Relaxed crystal structures

Y2HfN2 (P63/mmc), relaxed in r2SCAN:
{"group": "P6_3/mmc", "cell": {"a": 3.37, "c": 17.008}, "sites": [["Hf", "2b", 0, 0, 0.25], ["Y", "4f", "1/3", "2/3", 0.0965], ["N", "4f", "1/3", "2/3", 0.6711]]}

Y2HfN2 (P-3m1), relaxed in r2SCAN:
{"group": "P-3m1", "cell": {"a": 3.377, "c": 8.446}, "sites": [["Hf", "1a", 0, 0, 0], ["N", "2d", "1/3", "2/3", 0.1458], ["Y", "2d", "2/3", "1/3", 0.3081]]}

Y (P63/mmc), no spin, relaxed in r2SCAN:
{"group": "P6_3/mmc", "cell": {"a": 3.684, "c": 5.694}, "sites": [["Y", "2c", "1/3", "2/3", 0.25]]}

Y9N11 (P4/mmm), relaxed in r2SCAN:
{"group": "P4/mmm", "cell": {"a": 3.442, "c": 26.003}, "sites": [["Y", "1a", 0, 0, 0], ["N", "1c", 0.5, 0.5, 0], ["Y", "2h", 0.5, 0.5, 0.0944], ["N", "2g", 0, 0, 0.0944], ["Y", "2g", 0, 0, 0.1888], ["N", "2h", 0.5, 0.5, 0.1886], ["Y", "2h", 0.5, 0.5, 0.2833], ["N", "2g", 0, 0, 0.2838], ["Y", "2g", 0, 0, 0.3762], ["N", "2h", 0.5, 0.5, 0.3739], ["N", "2g", 0, 0, 0.4788]]}

Y8HfN11 (P4mm), relaxed in r2SCAN:
{"group": "P4mm", "cell": {"a": 3.398, "c": 25.658}, "sites": [["Y", "1a", 0, 0, 0], ["N", "1b", 0.5, 0.5, 0.0047], ["Y", "1b", 0.5, 0.5, 0.0969], ["N", "1a", 0, 0, 0.1018], ["Y", "1a", 0, 0, 0.1934], ["N", "1b", 0.5, 0.5, 0.1982], ["Y", "1b", 0.5, 0.5, 0.2914], ["N", "1a", 0, 0, 0.2986], ["Hf", "1a", 0, 0, 0.3818], ["N", "1b", 0.5, 0.5, 0.3828], ["N", "1a", 0, 0, 0.4711], ["N", "1a", 0, 0, 0.5148], ["Y", "1a", 0, 0, 0.6132], ["N", "1b", 0.5, 0.5, 0.6199], ["Y", "1b", 0.5, 0.5, 0.7097], ["N", "1a", 0, 0, 0.7133], ["Y", "1a", 0, 0, 0.8062], ["N", "1b", 0.5, 0.5, 0.8109], ["Y", "1b", 0.5, 0.5, 0.9031], ["N", "1a", 0, 0, 0.9077]]}

Y16HfN19 (P4mm), relaxed in r2SCAN:
{"group": "P4mm", "cell": {"a": 3.431, "c": 45.378}, "sites": [["Y", "1a", 0, 0, 0], ["N", "1b", 0.5, 0.5, 0.0025], ["Y", "1b", 0.5, 0.5, 0.0537], ["N", "1a", 0, 0, 0.0546], ["Y", "1a", 0, 0, 0.1079], ["N", "1b", 0.5, 0.5, 0.1093], ["Y", "1b", 0.5, 0.5, 0.1622], ["N", "1a", 0, 0, 0.1634], ["Y", "1a", 0, 0, 0.2165], ["N", "1b", 0.5, 0.5, 0.2177], ["Y", "1b", 0.5, 0.5, 0.2707], ["N", "1a", 0, 0, 0.272], ["Y", "1a", 0, 0, 0.325], ["N", "1b", 0.5, 0.5, 0.3263], ["Y", "1b", 0.5, 0.5, 0.3792], ["N", "1a", 0, 0, 0.3806], ["Y", "1a", 0, 0, 0.4335], ["N", "1b", 0.5, 0.5, 0.4349], ["Y", "1b", 0.5, 0.5, 0.4877], ["N", "1a", 0, 0, 0.4892], ["Y", "1a", 0, 0, 0.542], ["N", "1b", 0.5, 0.5, 0.5435], ["Y", "1b", 0.5, 0.5, 0.5962], ["N", "1a", 0, 0, 0.5979], ["Y", "1a", 0, 0, 0.6504], ["N", "1b", 0.5, 0.5, 0.6524], ["Y", "1b", 0.5, 0.5, 0.7044], ["N", "1a", 0, 0, 0.7067], ["Y", "1a", 0, 0, 0.7591], ["N", "1b", 0.5, 0.5, 0.7627], ["Hf", "1b", 0.5, 0.5, 0.8114], ["N", "1a", 0, 0, 0.8117], ["Y", "1a", 0, 0, 0.8633], ["N", "1b", 0.5, 0.5, 0.8581], ["N", "1a", 0, 0, 0.9188], ["N", "1a", 0, 0, 0.9434]]}

Y19Hf2N23 (P4/mmm), relaxed in r2SCAN:
{"group": "P4/mmm", "cell": {"a": 3.422, "c": 54.944}, "sites": [["Y", "1a", 0, 0, 0], ["N", "1c", 0.5, 0.5, 0], ["Y", "2h", 0.5, 0.5, 0.0447], ["N", "2g", 0, 0, 0.0449], ["Y", "2g", 0, 0, 0.0894], ["N", "2h", 0.5, 0.5, 0.0898], ["Y", "2h", 0.5, 0.5, 0.1341], ["N", "2g", 0, 0, 0.1347], ["Y", "2g", 0, 0, 0.1788], ["N", "2h", 0.5, 0.5, 0.1796], ["Y", "2h", 0.5, 0.5, 0.2235], ["N", "2g", 0, 0, 0.2246], ["Y", "2g", 0, 0, 0.2682], ["N", "2h", 0.5, 0.5, 0.2697], ["Y", "2h", 0.5, 0.5, 0.3128], ["N", "2g", 0, 0, 0.3146], ["Y", "2g", 0, 0, 0.358], ["N", "2h", 0.5, 0.5, 0.3609], ["Hf", "2h", 0.5, 0.5, 0.4014], ["N", "2g", 0, 0, 0.4015], ["Y", "2g", 0, 0, 0.4449], ["N", "2h", 0.5, 0.5, 0.4396], ["N", "2g", 0, 0, 0.4897]]}

Y8HfN11 (Cmm2), relaxed in r2SCAN:
{"group": "Cmm2", "cell": {"a": 4.817, "b": 4.801, "c": 25.04}, "sites": [["Y", "2a", 0, 0, 0], ["N", "2b", 0, 0.5, 0.0057], ["Y", "2b", 0, 0.5, 0.0991], ["N", "2a", 0, 0, 0.105], ["Y", "2a", 0, 0, 0.1995], ["N", "2b", 0, 0.5, 0.2071], ["Hf", "2b", 0, 0.5, 0.2955], ["N", "2a", 0, 0, 0.2959], ["Y", "2a", 0, 0, 0.3911], ["N", "2b", 0, 0.5, 0.3793], ["N", "4d", 0.1185, 0, 0.4952], ["Y", "2a", 0, 0, 0.6032], ["N", "2b", 0, 0.5, 0.611], ["Y", "2b", 0, 0.5, 0.7022], ["N", "2a", 0, 0, 0.7063], ["Y", "2a", 0, 0, 0.8012], ["N", "2b", 0, 0.5, 0.8067], ["Y", "2b", 0, 0.5, 0.9007], ["N", "2a", 0, 0, 0.906]]}

Y6N7 (Cm), relaxed in r2SCAN:
{"group": "Cm", "cell": {"a": 4.883, "b": 4.852, "c": 15.713, "beta": 90.8}, "sites": [["Y", "2a", 0, 0, 0], ["Y", "2a", 0.0065, 0, 0.3264], ["Y", "2a", 0.0213, 0, 0.6396], ["Y", "2a", 0.4973, 0, 0.1716], ["Y", "2a", 0.5141, 0, 0.4831], ["Y", "2a", 0.5305, 0, 0.7968], ["N", "2a", 0.0027, 0, 0.167], ["N", "2a", 0.0139, 0, 0.4796], ["N", "2a", 0.0258, 0, 0.788], ["N", "2a", 0.4811, 0, 0.0264], ["N", "2a", 0.5077, 0, 0.3244], ["N", "2a", 0.5201, 0, 0.6362], ["N", "2a", 0.5456, 0, 0.9432]]}

Y10HfN12 (I4mm), relaxed in r2SCAN:
{"group": "I4mm", "cell": {"a": 3.423, "c": 114.897}, "sites": [["Y", "2a", 0, 0, 0], ["N", "2a", 0, 0, 0.5016], ["Y", "2a", 0, 0, 0.5215], ["N", "2a", 0, 0, 0.0225], ["Y", "2a", 0, 0, 0.0429], ["N", "2a", 0, 0, 0.5442], ["Y", "2a", 0, 0, 0.5648], ["N", "2a", 0, 0, 0.0665], ["Hf", "2a", 0, 0, 0.0855], ["N", "2a", 0, 0, 0.5855], ["Y", "2a", 0, 0, 0.6061], ["N", "2a", 0, 0, 0.1045], ["Y", "2a", 0, 0, 0.1277], ["N", "2a", 0, 0, 0.6268], ["Y", "2a", 0, 0, 0.649], ["N", "2a", 0, 0, 0.1483], ["Y", "2a", 0, 0, 0.1703], ["N", "2a", 0, 0, 0.6699], ["Y", "2a", 0, 0, 0.6917], ["N", "2a", 0, 0, 0.1914], ["Y", "2a", 0, 0, 0.213], ["N", "2a", 0, 0, 0.7129], ["Y", "2a", 0, 0, 0.7344], ["N", "2a", 0, 0, 0.2343], ["Y", "2a", 0, 0, 0.2557], ["N", "2a", 0, 0, 0.7558], ["Y", "2a", 0, 0, 0.7771], ["N", "2a", 0, 0, 0.2773], ["Y", "2a", 0, 0, 0.2985], ["N", "2a", 0, 0, 0.7987], ["Y", "2a", 0, 0, 0.8198], ["N", "2a", 0, 0, 0.3202], ["Y", "2a", 0, 0, 0.3412], ["N", "2a", 0, 0, 0.8417], ["Y", "2a", 0, 0, 0.8626], ["N", "2a", 0, 0, 0.3633], ["Y", "2a", 0, 0, 0.3839], ["N", "2a", 0, 0, 0.8848], ["Y", "2a", 0, 0, 0.9055], ["N", "2a", 0, 0, 0.4069], ["Hf", "2a", 0, 0, 0.4262], ["N", "2a", 0, 0, 0.9263], ["Y", "2a", 0, 0, 0.9468], ["N", "2a", 0, 0, 0.4446], ["N", "2a", 0, 0, 0.9685], ["N", "2a", 0, 0, 0.9783]]}

Y10HfN12 (I4mm), relaxed in PBEsol:
{"group": "I4mm", "cell": {"a": 3.397, "c": 113.934}, "sites": [["Y", "2a", 0, 0, 0], ["N", "2a", 0, 0, 0.5013], ["Y", "2a", 0, 0, 0.5213], ["N", "2a", 0, 0, 0.022], ["Y", "2a", 0, 0, 0.0427], ["N", "2a", 0, 0, 0.5436], ["Y", "2a", 0, 0, 0.5642], ["N", "2a", 0, 0, 0.0652], ["Y", "2a", 0, 0, 0.0856], ["N", "2a", 0, 0, 0.5866], ["Y", "2a", 0, 0, 0.6073], ["N", "2a", 0, 0, 0.1089], ["Hf", "2a", 0, 0, 0.128], ["N", "2a", 0, 0, 0.628], ["Y", "2a", 0, 0, 0.6487], ["N", "2a", 0, 0, 0.1472], ["Y", "2a", 0, 0, 0.1702], ["N", "2a", 0, 0, 0.6694], ["Y", "2a", 0, 0, 0.6915], ["N", "2a", 0, 0, 0.1909], ["Y", "2a", 0, 0, 0.2129], ["N", "2a", 0, 0, 0.7124], ["Y", "2a", 0, 0, 0.7342], ["N", "2a", 0, 0, 0.2339], ["Y", "2a", 0, 0, 0.2555], ["N", "2a", 0, 0, 0.7554], ["Y", "2a", 0, 0, 0.7769], ["N", "2a", 0, 0, 0.2769], ["Y", "2a", 0, 0, 0.2982], ["N", "2a", 0, 0, 0.7984], ["Y", "2a", 0, 0, 0.8195], ["N", "2a", 0, 0, 0.3198], ["Y", "2a", 0, 0, 0.3409], ["N", "2a", 0, 0, 0.8413], ["Y", "2a", 0, 0, 0.8622], ["N", "2a", 0, 0, 0.3629], ["Y", "2a", 0, 0, 0.3835], ["N", "2a", 0, 0, 0.8844], ["Y", "2a", 0, 0, 0.9051], ["N", "2a", 0, 0, 0.4065], ["Hf", "2a", 0, 0, 0.4258], ["N", "2a", 0, 0, 0.9259], ["Y", "2a", 0, 0, 0.9464], ["N", "2a", 0, 0, 0.4444], ["N", "2a", 0, 0, 0.9682], ["N", "2a", 0, 0, 0.9781]]}

Y10HfN12 (I4/mmm), relaxed in r2SCAN:
{"group": "I4/mmm", "cell": {"a": 3.424, "c": 114.785}, "sites": [["N", "4e", 0, 0, 0.0049], ["Y", "4e", 0, 0, 0.0264], ["N", "4e", 0, 0, 0.4711], ["Hf", "4e", 0, 0, 0.4528], ["N", "4e", 0, 0, 0.0471], ["Y", "4e", 0, 0, 0.0679], ["N", "4e", 0, 0, 0.4334], ["Y", "4e", 0, 0, 0.4104], ["N", "4e", 0, 0, 0.0887], ["Y", "4e", 0, 0, 0.1109], ["N", "4e", 0, 0, 0.3898], ["Y", "4e", 0, 0, 0.3677], ["N", "4e", 0, 0, 0.1318], ["Y", "4e", 0, 0, 0.1537], ["N", "4e", 0, 0, 0.3467], ["Y", "4e", 0, 0, 0.3249], ["N", "4e", 0, 0, 0.1748], ["Y", "4e", 0, 0, 0.1965], ["N", "4e", 0, 0, 0.3037], ["Y", "4e", 0, 0, 0.2821], ["N", "4e", 0, 0, 0.2178], ["Y", "4e", 0, 0, 0.2393], ["N", "4e", 0, 0, 0.2607]]}

Y10HfN12 (I4mm), relaxed in r2SCAN:
{"group": "I4mm", "cell": {"a": 3.413, "c": 55.79}, "sites": [["Y", "2a", 0, 0, 0], ["N", "2a", 0, 0, 0.486], ["N", "2a", 0, 0, 0.5113], ["Y", "2a", 0, 0, 0.5513], ["N", "2a", 0, 0, 0.0538], ["Y", "2a", 0, 0, 0.0956], ["N", "2a", 0, 0, 0.5976], ["Y", "2a", 0, 0, 0.6401], ["N", "2a", 0, 0, 0.1422], ["Y", "2a", 0, 0, 0.1846], ["N", "2a", 0, 0, 0.6867], ["Y", "2a", 0, 0, 0.7291], ["N", "2a", 0, 0, 0.2312], ["Y", "2a", 0, 0, 0.2735], ["N", "2a", 0, 0, 0.7757], ["Y", "2a", 0, 0, 0.8181], ["N", "2a", 0, 0, 0.3202], ["Y", "2a", 0, 0, 0.3624], ["N", "2a", 0, 0, 0.8644], ["Y", "2a", 0, 0, 0.9074], ["N", "2a", 0, 0, 0.4101], ["Hf", "2a", 0, 0, 0.4503], ["N", "2a", 0, 0, 0.9497]]}

Y10HfN12 (Cm), relaxed in r2SCAN:
{"group": "Im", "cell": {"a": 3.443, "b": 3.437, "c": 55.241, "beta": 91.05}, "sites": [["Y", "2a", 0, 0, 0], ["N", "2a", 0.1183, 0, 0.482], ["N", "2a", 0.9964, 0, 0.5062], ["Y", "2a", 1.0174, 0, 0.5468], ["N", "2a", 1.0222, 0, 0.0476], ["Y", "2a", 1.0324, 0, 0.0908], ["N", "2a", 1.0352, 0, 0.5922], ["Y", "2a", 1.0465, 0, 0.6354], ["N", "2a", 1.0473, 0, 0.1367], ["Y", "2a", 1.0598, 0, 0.18], ["N", "2a", 1.0603, 0, 0.6812], ["Y", "2a", 1.073, 0, 0.7245], ["N", "2a", 1.0733, 0, 0.2258], ["Y", "2a", 0.0864, 0, 0.2691], ["N", "2a", 0.0862, 0, 0.7704], ["Y", "2a", 0.1001, 0, 0.8137], ["N", "2a", 0.0994, 0, 0.315], ["Y", "2a", 0.1159, 0, 0.3582], ["N", "2a", 0.1102, 0, 0.8592], ["Y", "2a", 0.136, 0, 0.9029], ["N", "2a", 0.1258, 0, 0.405], ["Hf", "2a", 0.1965, 0, 0.4464], ["N", "2a", 0.071, 0, 0.9448]]}
